Relaxed structures from a DFT study of CNH adsorbed on Ir(111)

They can include metastable forms and reference structures, such as a clean host or a free molecule. Learned potentials proposed many of the starting structures, and made any amorphous part.

A slab (CHIr96N), relaxed in rev-vdW-DF2 with the first 64 atoms held:
99
Lattice="10.9144 0 0 -5.4572 9.4522 0 0 0 27.5" pbc="T T F"
Ir 1.364 0.788 6
Ir 4.093 0.788 6
Ir 6.822 0.788 6
Ir 9.55 0.788 6
Ir 0 3.151 6
Ir 2.729 3.151 6
Ir 5.457 3.151 6
Ir 8.186 3.151 6
Ir -1.364 5.514 6
Ir 1.364 5.514 6
Ir 4.093 5.514 6
Ir 6.822 5.514 6
Ir -2.729 7.877 6
Ir 0 7.877 6
Ir 2.729 7.877 6
Ir 5.457 7.877 6
Ir 0 0 8.228
Ir 2.729 0 8.228
Ir 5.457 0 8.228
Ir 8.186 0 8.228
Ir -1.364 2.363 8.228
Ir 1.364 2.363 8.228
Ir 4.093 2.363 8.228
Ir 6.822 2.363 8.228
Ir -2.729 4.726 8.228
Ir 0 4.726 8.228
Ir 2.729 4.726 8.228
Ir 5.457 4.726 8.228
Ir -4.093 7.089 8.228
Ir -1.364 7.089 8.228
Ir 1.364 7.089 8.228
Ir 4.093 7.089 8.228
Ir 0 1.575 10.456
Ir 2.729 1.575 10.456
Ir 5.457 1.575 10.456
Ir 8.186 1.575 10.456
Ir -1.364 3.938 10.456
Ir 1.364 3.938 10.456
Ir 4.093 3.938 10.456
Ir 6.822 3.938 10.456
Ir -2.729 6.301 10.456
Ir 0 6.301 10.456
Ir 2.729 6.301 10.456
Ir 5.457 6.301 10.456
Ir -4.093 8.665 10.456
Ir -1.364 8.665 10.456
Ir 1.364 8.665 10.456
Ir 4.093 8.665 10.456
Ir 1.364 0.788 12.684
Ir 4.093 0.788 12.684
Ir 6.822 0.788 12.684
Ir 9.55 0.788 12.684
Ir 0 3.151 12.684
Ir 2.729 3.151 12.684
Ir 5.457 3.151 12.684
Ir 8.186 3.151 12.684
Ir -1.364 5.514 12.684
Ir 1.364 5.514 12.684
Ir 4.093 5.514 12.684
Ir 6.822 5.514 12.684
Ir -2.729 7.877 12.684
Ir 0 7.877 12.684
Ir 2.729 7.877 12.684
Ir 5.457 7.877 12.684
Ir 5.466 0.002 14.89
Ir 4.101 2.35 14.902
Ir 6.827 2.347 14.9
Ir 1.372 2.36 14.895
Ir 9.548 2.358 14.896
Ir -2.728 4.724 14.901
Ir 0.003 4.73 14.891
Ir 2.732 4.727 14.905
Ir 5.461 4.718 14.896
Ir -4.089 7.084 14.895
Ir -1.358 7.1 14.926
Ir 1.364 7.101 14.905
Ir 4.095 7.086 14.895
Ir -5.456 9.449 14.904
Ir -2.715 9.443 14.924
Ir 2.726 9.451 14.893
Ir 0.012 1.573 17.081
Ir 2.704 1.593 17.077
Ir 8.236 1.589 17.075
Ir -1.352 3.932 17.08
Ir 1.369 3.933 17.081
Ir 4.106 3.933 17.082
Ir 6.825 3.927 17.083
Ir -2.731 6.274 17.081
Ir 0.015 6.256 17.076
Ir 2.745 6.291 17.086
Ir 5.467 6.288 17.079
Ir -4.111 8.65 17.08
Ir -1.421 8.632 17.149
Ir 4.106 8.655 17.09
Ir 5.466 1.623 17.171
Ir 1.442 8.623 17.172
C 5.546 0.019 18.395
N -0.781 9.04 19.279
H -0.519 8.177 19.776

A slab (CHIr96N), relaxed in rev-vdW-DF2 with the first 64 atoms held:
99
Lattice="10.9144 0 0 -5.4572 9.4522 0 0 0 27.5" pbc="T T F"
Ir 1.364 0.788 6
Ir 4.093 0.788 6
Ir 6.822 0.788 6
Ir 9.55 0.788 6
Ir 0 3.151 6
Ir 2.729 3.151 6
Ir 5.457 3.151 6
Ir 8.186 3.151 6
Ir -1.364 5.514 6
Ir 1.364 5.514 6
Ir 4.093 5.514 6
Ir 6.822 5.514 6
Ir -2.729 7.877 6
Ir 0 7.877 6
Ir 2.729 7.877 6
Ir 5.457 7.877 6
Ir 0 0 8.228
Ir 2.729 0 8.228
Ir 5.457 0 8.228
Ir 8.186 0 8.228
Ir -1.364 2.363 8.228
Ir 1.364 2.363 8.228
Ir 4.093 2.363 8.228
Ir 6.822 2.363 8.228
Ir -2.729 4.726 8.228
Ir 0 4.726 8.228
Ir 2.729 4.726 8.228
Ir 5.457 4.726 8.228
Ir -4.093 7.089 8.228
Ir -1.364 7.089 8.228
Ir 1.364 7.089 8.228
Ir 4.093 7.089 8.228
Ir 0 1.575 10.456
Ir 2.729 1.575 10.456
Ir 5.457 1.575 10.456
Ir 8.186 1.575 10.456
Ir -1.364 3.938 10.456
Ir 1.364 3.938 10.456
Ir 4.093 3.938 10.456
Ir 6.822 3.938 10.456
Ir -2.729 6.301 10.456
Ir 0 6.301 10.456
Ir 2.729 6.301 10.456
Ir 5.457 6.301 10.456
Ir -4.093 8.665 10.456
Ir -1.364 8.665 10.456
Ir 1.364 8.665 10.456
Ir 4.093 8.665 10.456
Ir 1.364 0.788 12.684
Ir 4.093 0.788 12.684
Ir 6.822 0.788 12.684
Ir 9.55 0.788 12.684
Ir 0 3.151 12.684
Ir 2.729 3.151 12.684
Ir 5.457 3.151 12.684
Ir 8.186 3.151 12.684
Ir -1.364 5.514 12.684
Ir 1.364 5.514 12.684
Ir 4.093 5.514 12.684
Ir 6.822 5.514 12.684
Ir -2.729 7.877 12.684
Ir 0 7.877 12.684
Ir 2.729 7.877 12.684
Ir 5.457 7.877 12.684
Ir 0.013 0.001 14.899
Ir 2.734 0.014 14.917
Ir 5.455 0.001 14.898
Ir -1.355 2.36 14.903
Ir 1.381 2.354 14.915
Ir 4.084 2.351 14.917
Ir 6.819 2.359 14.903
Ir -2.725 4.724 14.898
Ir 0.007 4.719 14.903
Ir 2.735 4.715 14.899
Ir 5.458 4.717 14.901
Ir -4.085 7.093 14.902
Ir -1.362 7.093 14.904
Ir 1.369 7.087 14.899
Ir 4.098 7.086 14.898
Ir 2.733 9.449 14.899
Ir -0.012 1.565 17.079
Ir 5.495 1.566 17.079
Ir 8.2 1.567 17.081
Ir -1.357 3.934 17.083
Ir 6.837 3.932 17.081
Ir 1.367 3.954 17.079
Ir 4.112 3.952 17.077
Ir -2.716 6.291 17.081
Ir 0.015 6.293 17.081
Ir 2.743 6.297 17.081
Ir 5.471 6.294 17.084
Ir -4.095 8.641 17.077
Ir -1.337 8.636 17.079
Ir 1.378 8.657 17.083
Ir 4.103 8.654 17.081
Ir 2.743 1.567 17.299
C 2.717 1.584 19.157
N 2.782 1.542 20.347
H 2.306 1.861 21.178

A slab (CHIr96N), relaxed in rev-vdW-DF2 with the first 64 atoms held:
99
Lattice="10.9144 0 0 -5.4572 9.4522 0 0 0 27.5" pbc="T T F"
Ir 1.364 0.788 6
Ir 4.093 0.788 6
Ir 6.822 0.788 6
Ir 9.55 0.788 6
Ir 0 3.151 6
Ir 2.729 3.151 6
Ir 5.457 3.151 6
Ir 8.186 3.151 6
Ir -1.364 5.514 6
Ir 1.364 5.514 6
Ir 4.093 5.514 6
Ir 6.822 5.514 6
Ir -2.729 7.877 6
Ir 0 7.877 6
Ir 2.729 7.877 6
Ir 5.457 7.877 6
Ir 0 0 8.228
Ir 2.729 0 8.228
Ir 5.457 0 8.228
Ir 8.186 0 8.228
Ir -1.364 2.363 8.228
Ir 1.364 2.363 8.228
Ir 4.093 2.363 8.228
Ir 6.822 2.363 8.228
Ir -2.729 4.726 8.228
Ir 0 4.726 8.228
Ir 2.729 4.726 8.228
Ir 5.457 4.726 8.228
Ir -4.093 7.089 8.228
Ir -1.364 7.089 8.228
Ir 1.364 7.089 8.228
Ir 4.093 7.089 8.228
Ir 0 1.575 10.456
Ir 2.729 1.575 10.456
Ir 5.457 1.575 10.456
Ir 8.186 1.575 10.456
Ir -1.364 3.938 10.456
Ir 1.364 3.938 10.456
Ir 4.093 3.938 10.456
Ir 6.822 3.938 10.456
Ir -2.729 6.301 10.456
Ir 0 6.301 10.456
Ir 2.729 6.301 10.456
Ir 5.457 6.301 10.456
Ir -4.093 8.665 10.456
Ir -1.364 8.665 10.456
Ir 1.364 8.665 10.456
Ir 4.093 8.665 10.456
Ir 1.364 0.788 12.684
Ir 4.093 0.788 12.684
Ir 6.822 0.788 12.684
Ir 9.55 0.788 12.684
Ir 0 3.151 12.684
Ir 2.729 3.151 12.684
Ir 5.457 3.151 12.684
Ir 8.186 3.151 12.684
Ir -1.364 5.514 12.684
Ir 1.364 5.514 12.684
Ir 4.093 5.514 12.684
Ir 6.822 5.514 12.684
Ir -2.729 7.877 12.684
Ir 0 7.877 12.684
Ir 2.729 7.877 12.684
Ir 5.457 7.877 12.684
Ir 0.004 0.003 14.897
Ir 2.732 0.002 14.902
Ir 5.462 0 14.897
Ir 8.19 0.002 14.899
Ir -1.349 2.37 14.906
Ir 1.364 2.371 14.899
Ir 4.096 2.363 14.897
Ir 6.829 2.364 14.898
Ir -2.72 4.73 14.897
Ir 0.003 4.721 14.896
Ir 2.725 4.725 14.897
Ir 5.459 4.723 14.905
Ir -4.092 7.087 14.896
Ir -1.357 7.081 14.907
Ir 1.365 7.078 14.911
Ir 4.095 7.085 14.897
Ir 0.015 1.53 17.076
Ir 2.743 1.571 17.085
Ir 5.471 1.571 17.08
Ir 8.195 1.571 17.083
Ir 4.104 3.93 17.084
Ir 6.836 3.929 17.082
Ir -2.748 6.315 17.079
Ir 0.007 6.342 17.123
Ir 2.768 6.311 17.078
Ir 5.467 6.298 17.081
Ir -4.082 8.658 17.081
Ir -1.351 8.668 17.08
Ir 1.38 8.668 17.081
Ir 4.104 8.658 17.081
Ir -1.391 3.916 17.163
Ir 1.417 3.911 17.172
C 0.027 4.6 18.502
N 0.088 4.913 19.718
H -0.769 5.017 20.273

A slab (CHIr96N), relaxed in rev-vdW-DF2 with the first 64 atoms held:
99
Lattice="10.9144 0 0 -5.4572 9.4522 0 0 0 27.5" pbc="T T F"
Ir 1.364 0.788 6
Ir 4.093 0.788 6
Ir 6.822 0.788 6
Ir 9.55 0.788 6
Ir 0 3.151 6
Ir 2.729 3.151 6
Ir 5.457 3.151 6
Ir 8.186 3.151 6
Ir -1.364 5.514 6
Ir 1.364 5.514 6
Ir 4.093 5.514 6
Ir 6.822 5.514 6
Ir -2.729 7.877 6
Ir 0 7.877 6
Ir 2.729 7.877 6
Ir 5.457 7.877 6
Ir 0 0 8.228
Ir 2.729 0 8.228
Ir 5.457 0 8.228
Ir 8.186 0 8.228
Ir -1.364 2.363 8.228
Ir 1.364 2.363 8.228
Ir 4.093 2.363 8.228
Ir 6.822 2.363 8.228
Ir -2.729 4.726 8.228
Ir 0 4.726 8.228
Ir 2.729 4.726 8.228
Ir 5.457 4.726 8.228
Ir -4.093 7.089 8.228
Ir -1.364 7.089 8.228
Ir 1.364 7.089 8.228
Ir 4.093 7.089 8.228
Ir 0 1.575 10.456
Ir 2.729 1.575 10.456
Ir 5.457 1.575 10.456
Ir 8.186 1.575 10.456
Ir -1.364 3.938 10.456
Ir 1.364 3.938 10.456
Ir 4.093 3.938 10.456
Ir 6.822 3.938 10.456
Ir -2.729 6.301 10.456
Ir 0 6.301 10.456
Ir 2.729 6.301 10.456
Ir 5.457 6.301 10.456
Ir -4.093 8.665 10.456
Ir -1.364 8.665 10.456
Ir 1.364 8.665 10.456
Ir 4.093 8.665 10.456
Ir 1.364 0.788 12.684
Ir 4.093 0.788 12.684
Ir 6.822 0.788 12.684
Ir 9.55 0.788 12.684
Ir 0 3.151 12.684
Ir 2.729 3.151 12.684
Ir 5.457 3.151 12.684
Ir 8.186 3.151 12.684
Ir -1.364 5.514 12.684
Ir 1.364 5.514 12.684
Ir 4.093 5.514 12.684
Ir 6.822 5.514 12.684
Ir -2.729 7.877 12.684
Ir 0 7.877 12.684
Ir 2.729 7.877 12.684
Ir 5.457 7.877 12.684
Ir 0 0 14.898
Ir -1.355 2.365 14.9
Ir 1.367 2.363 14.887
Ir 4.092 2.361 14.901
Ir 6.824 2.362 14.895
Ir -2.719 4.727 14.896
Ir 0.018 4.725 14.918
Ir 2.729 4.725 14.907
Ir 5.458 4.727 14.901
Ir -4.091 7.09 14.902
Ir -1.347 7.08 14.936
Ir 1.375 7.075 14.91
Ir 4.094 7.086 14.886
Ir -2.73 9.45 14.9
Ir 0.003 9.443 14.897
Ir 2.73 9.443 14.902
Ir 0.009 1.582 17.077
Ir 2.727 1.574 17.082
Ir 5.469 1.565 17.08
Ir 8.199 1.569 17.08
Ir -1.393 3.914 17.079
Ir 4.152 3.904 17.086
Ir 6.836 3.934 17.081
Ir -2.753 6.298 17.08
Ir 5.448 6.303 17.081
Ir -4.099 8.665 17.08
Ir -1.374 8.686 17.081
Ir 1.371 8.699 17.081
Ir 4.091 8.652 17.076
Ir 1.406 3.887 17.179
Ir 2.778 6.294 17.18
Ir -0.09 6.353 17.178
C 1.435 5.47 18.429
N 0.6 6.001 19.287
H -0.013 5.335 19.779
